Relaxed point defects in Hf5MoN6 (C2/m)

Each is one defect in a periodic cell, named by the atoms that it adds and removes. Nearby atoms may have rearranged, and its site needn't be the most stable one. Unless it was free, the lattice is the bulk crystal's, which may come from another functional.

Zn in place of one Hf atom (Hf29Mo6N36Zn), relaxed in r2SCAN:
72
Lattice="0 9.5512 0 -6.4601 -4.7756 -5.1951 -3.6211 0 10.3665" pbc="T T T"
Zn -6.457 -1.582 -5.193
N -5.546 -3.138 -3.89
N -5.508 0.005 -3.887
N -5.581 3.093 -3.92
Hf -7.333 -3.188 -2.637
Hf -4.624 -1.576 -2.589
Hf -4.601 1.653 -2.567
Hf -7.351 3.222 -2.62
Mo -4.514 4.694 -2.629
Mo -7.355 0.022 -2.493
N -6.403 -1.657 -1.25
N -3.769 0.026 -1.286
N -6.421 4.783 -1.328
N -3.669 6.395 -1.289
N -6.388 1.683 -1.24
N -3.632 3.127 -1.237
Hf -8.267 -4.768 -0.011
Hf -8.267 -1.517 -0.011
Hf -2.688 -1.501 -0.046
Hf -5.511 0.006 -0.036
Hf -8.267 1.513 -0.01
Hf -2.663 1.515 -0.028
Hf -5.538 3.272 0.049
Hf -2.739 4.756 -0.025
Hf -5.532 6.289 0.039
N -7.392 -3.114 1.273
N -4.584 -1.611 1.27
N -7.252 -0.001 1.268
N -4.597 1.626 1.281
N -7.387 3.129 1.276
N -1.833 3.169 1.28
N -4.446 4.777 1.259
N -1.832 6.388 1.257
N -1.876 0.015 1.364
Mo -6.32 4.793 2.445
Hf -6.422 -1.586 2.579
Hf -6.442 1.586 2.596
Hf -3.652 3.19 2.595
Hf -3.633 6.361 2.578
Mo -3.754 0.017 2.728
N -8.197 4.79 3.81
N -8.24 -1.607 3.894
N -5.628 0.001 3.914
N -8.242 1.611 3.917
N -2.683 1.662 3.901
N -5.49 3.165 3.904
N -2.823 4.775 3.906
N -5.477 6.401 3.892
N -2.687 7.905 3.898
Hf -4.536 -1.504 5.124
Hf -4.542 1.514 5.134
Hf -7.335 -0.019 5.2
Hf -10.077 1.493 5.173
Hf -7.386 3.275 5.22
Hf -10.078 4.767 5.172
Hf -4.563 4.781 5.211
Hf -7.412 6.291 5.202
N -6.442 -1.65 6.41
N -3.671 3.118 6.424
N -3.686 6.459 6.414
N -3.654 0.007 6.502
N -6.405 1.62 6.462
N -6.305 4.801 6.46
Mo -2.72 4.797 7.666
Hf -5.473 6.429 7.741
Mo -5.562 -0.081 7.803
Hf -2.741 1.586 7.811
Hf -5.45 3.199 7.763
Hf -2.724 7.997 7.795
N -4.528 1.637 9.064
N -4.566 4.781 9.062
N -4.494 7.869 9.094

Zn in place of one Mo atom (Hf30Mo5N36Zn), relaxed in r2SCAN:
72
Lattice="0 9.5512 0 -6.4601 -4.7756 -5.1951 -3.6211 0 10.3665" pbc="T T T"
N -5.541 -3.17 -3.914
N -5.541 3.174 -3.913
N -5.551 0.002 -3.835
Hf -4.579 -1.588 -2.63
Zn -7.343 0.002 -2.572
Hf -4.579 1.592 -2.63
Mo -4.613 4.779 -2.46
N -6.429 -1.602 -1.29
N -3.701 0.002 -1.312
N -6.429 1.607 -1.29
N -3.632 3.1 -1.259
N -6.524 4.778 -1.269
N -3.631 6.456 -1.259
Hf -5.471 3.252 -0.065
Hf -5.47 6.303 -0.065
Hf -5.479 0.003 0.041
Hf -8.253 4.777 0.019
Hf -2.772 4.777 -0.033
Hf -2.748 -1.533 0.054
Hf -2.749 1.536 0.054
N -7.344 -3.154 1.26
N -4.631 -1.656 1.252
N -7.242 0.002 1.276
N -1.728 0.002 1.261
N -4.629 1.659 1.253
N -7.343 3.158 1.259
N -1.826 3.177 1.298
N -4.61 4.778 1.338
N -1.826 6.378 1.297
Mo -9.122 0 2.446
Mo -3.62 0.001 2.451
Hf -9.172 -3.173 2.593
Hf -6.408 -1.593 2.598
Hf -6.407 1.598 2.598
Hf -0.911 1.557 2.595
Hf -9.171 3.178 2.593
Hf -3.667 3.2 2.59
Hf -3.666 6.356 2.591
Hf -0.912 7.998 2.596
Mo -6.527 4.778 2.696
N -8.24 -1.616 3.883
N -5.459 0.002 3.86
N -8.241 1.619 3.882
N -2.721 1.609 3.925
N -5.447 3.133 3.908
N -8.373 4.778 3.906
N -2.709 4.778 3.857
N -5.448 6.422 3.908
N -2.722 7.946 3.926
Hf -7.292 3.266 5.124
Hf -7.292 6.288 5.124
Hf -10.074 -1.496 5.167
Hf -4.609 -1.52 5.234
Hf -7.339 0.002 5.192
Hf -10.074 1.5 5.168
Hf -4.61 1.523 5.234
Hf -1.834 3.269 5.223
Hf -4.552 4.777 5.185
Hf -1.834 6.286 5.223
N -6.44 -1.671 6.423
N -6.441 1.675 6.424
N -3.544 0.002 6.46
N -3.681 3.123 6.463
N -6.416 4.778 6.498
N -3.679 6.431 6.464
Mo -5.444 0.002 7.63
Hf -5.502 3.192 7.786
Hf -5.501 6.364 7.786
N -4.535 4.778 9.012
N -4.548 1.602 9.084
N -4.548 7.953 9.084
Hf -3.619 0.001 10.361

Zn in place of one N atom (Hf30Mo6N35Zn), relaxed in r2SCAN:
72
Lattice="0 9.5512 0 -6.4601 -4.7756 -5.1951 -3.6211 0 10.3665" pbc="T T T"
Zn -5.471 -3.313 -3.866
N -5.453 0.033 -3.93
N -5.556 3.115 -3.927
Mo -7.26 0.069 -2.605
Hf -4.614 1.586 -2.598
Hf -7.349 3.187 -2.607
Hf -4.555 -1.498 -2.55
Mo -4.568 4.737 -2.274
N -6.531 4.77 -1.275
N -6.434 -1.611 -1.234
N -3.735 0.04 -1.244
N -6.406 1.671 -1.236
N -3.61 3.034 -1.247
N -3.641 6.443 -1.249
Hf -2.75 -1.555 -0.031
Hf -5.528 0.017 -0.016
Hf -2.725 1.544 0.008
Hf -0.011 3.243 0.011
Hf -5.489 3.26 -0.001
Hf -8.241 4.776 0.016
Hf -2.776 4.757 -0.025
Hf -5.509 6.292 -0.025
Hf -0.016 6.285 0.022
N -4.582 -1.615 1.238
N -7.364 -3.114 1.253
N -7.251 0.01 1.276
N -1.839 -0.029 1.313
N -4.594 1.627 1.281
N -7.369 3.137 1.266
N -1.887 3.191 1.302
N -4.538 4.798 1.318
N -1.842 6.41 1.254
Mo -6.449 4.776 2.54
Hf -9.164 -3.185 2.596
Hf -6.372 -1.571 2.578
Hf -6.409 1.591 2.591
Hf -3.681 3.221 2.611
Hf -3.626 6.368 2.589
Mo -3.713 -0.016 2.669
Hf -1.022 1.586 2.665
N -8.244 -1.568 3.816
N -8.315 4.741 3.821
N -5.383 6.42 3.839
N -5.591 0.022 3.903
N -8.238 1.615 3.892
N -5.484 3.156 3.912
N -2.703 4.777 3.853
N -2.669 7.916 3.923
N -2.758 1.666 3.969
Hf -7.178 6.261 5.008
Hf -4.553 -1.501 5.12
Hf -7.344 -0.041 5.176
Hf -4.583 1.528 5.16
Hf -7.326 3.299 5.154
Hf -1.842 3.282 5.233
Hf -4.53 4.798 5.199
Hf -1.852 6.3 5.231
N -3.707 6.468 6.419
N -6.367 -1.576 6.451
N -3.613 0.004 6.469
N -6.418 1.619 6.457
N -3.688 3.112 6.461
N -6.396 4.735 6.486
Mo -2.698 4.824 7.631
Hf -5.495 6.344 7.69
Hf -5.473 3.204 7.759
Hf -2.743 7.927 7.753
Mo -5.433 0.004 7.894
N -4.578 4.789 9.041
N -4.528 1.689 9.069
N -4.547 7.79 9.057
Hf -3.737 -0.058 10.166
